Relaxed structures: Fm-3m Au(100) on Pa-3 RuTe2(100)

5 cells of Au(100) on 1 of RuTe2(100), with [031] along [010]; the film is strained by −1.3% and −1.3% in the plane and +2.0% along its normal. The learned potential PET-MAD placed the film on the substrate, for up to three pairs of terminations. DFT then relaxed up to 6 Å on each side of the interface, with the rest of the substrate held and the rest of the film rigid, and the same atoms of each slab alone.

The interface (Au30Ru14Te28), relaxed in r2SCAN+rVV10:
72
Lattice="6.4169 0 0 0 6.4169 0 0 0 48" pbc="T T F"
Te 5.562 2.361 7.215
Te 4.054 5.566 7.213
Ru 6.342 0.066 8.183
Ru 3.275 3.271 8.183
Te 2.391 0.839 8.765
Te 0.813 4.051 8.76
Te 5.585 0.839 10.452
Te 4.038 4.048 10.45
Ru 6.411 3.206 11.238
Ru 3.214 6.415 11.238
Te 2.395 2.395 12.052
Te 0.814 5.603 12.052
Te 5.603 2.395 13.633
Te 4.022 5.603 13.633
Ru 0 0 14.447
Ru 3.208 3.208 14.447
Te 2.395 0.814 15.261
Te 0.814 4.022 15.261
Te 5.603 0.814 16.841
Te 4.022 4.022 16.841
Ru 3.208 0 17.655
Ru 0 3.208 17.655
Te 2.395 2.395 18.469
Te 0.814 5.603 18.469
Te 5.603 2.395 20.05
Te 4.022 5.603 20.05
Ru 0 0 20.864
Ru 3.208 3.208 20.864
Te 2.395 0.814 21.678
Te 0.814 4.022 21.678
Te 5.584 0.818 23.247
Te 4.022 4.031 23.249
Ru 6.403 3.2 24.083
Ru 3.195 6.409 24.093
Te 2.383 2.398 24.863
Te 0.787 5.601 24.874
Te 5.541 2.334 26.479
Te 4.022 5.537 26.499
Ru 3.163 3.168 27.216
Ru 6.383 6.355 27.222
Te 2.271 0.876 27.923
Te 0.855 4.057 27.977
Au 5.079 5.804 29.849
Au 3.885 1.886 30.003
Au 2.704 4.407 30.088
Au 1.113 0.568 30.297
Au 6.284 3.218 30.292
Au 3.16 6.368 32.169
Au 5.669 1.235 32.255
Au 1.878 2.524 32.271
Au 4.41 3.824 32.265
Au 0.597 5.089 32.308
Au 3.771 1.856 34.337
Au 5.047 5.736 34.332
Au 1.205 0.597 34.353
Au 6.332 3.165 34.352
Au 2.507 4.442 34.36
Au 5.694 1.232 36.435
Au 1.844 2.515 36.435
Au 4.411 3.799 36.435
Au 0.561 5.082 36.435
Au 3.128 6.365 36.435
Au 1.198 0.583 38.546
Au 3.765 1.866 38.546
Au 6.331 3.15 38.546
Au 2.481 4.433 38.546
Au 5.048 5.716 38.546
Au 5.69 1.225 40.638
Au 1.84 2.509 40.638
Au 4.407 3.792 40.638
Au 0.557 5.075 40.638
Au 3.123 6.359 40.638

The strained slab of Fm-3m Au(100) alone (Au30), relaxed in r2SCAN+rVV10:
30
Lattice="6.4169 0 0 0 6.4169 0 0 0 24" pbc="T T F"
Au 1.167 0.572 6.833
Au 3.734 1.855 6.833
Au 6.301 3.139 6.833
Au 2.451 4.422 6.833
Au 5.018 5.705 6.833
Au 5.658 1.214 8.887
Au 1.808 2.497 8.887
Au 4.375 3.78 8.887
Au 0.524 5.063 8.888
Au 3.091 6.347 8.887
Au 1.163 0.572 10.971
Au 3.73 1.855 10.971
Au 6.297 3.139 10.971
Au 2.447 4.422 10.971
Au 5.013 5.705 10.971
Au 5.653 1.213 13.049
Au 1.803 2.496 13.049
Au 4.37 3.78 13.049
Au 0.52 5.063 13.049
Au 3.087 6.346 13.049
Au 1.157 0.564 15.161
Au 3.724 1.847 15.161
Au 6.29 3.131 15.161
Au 2.44 4.414 15.161
Au 5.007 5.697 15.161
Au 5.649 1.206 17.253
Au 1.799 2.49 17.253
Au 4.366 3.773 17.253
Au 0.516 5.056 17.253
Au 3.082 6.34 17.253
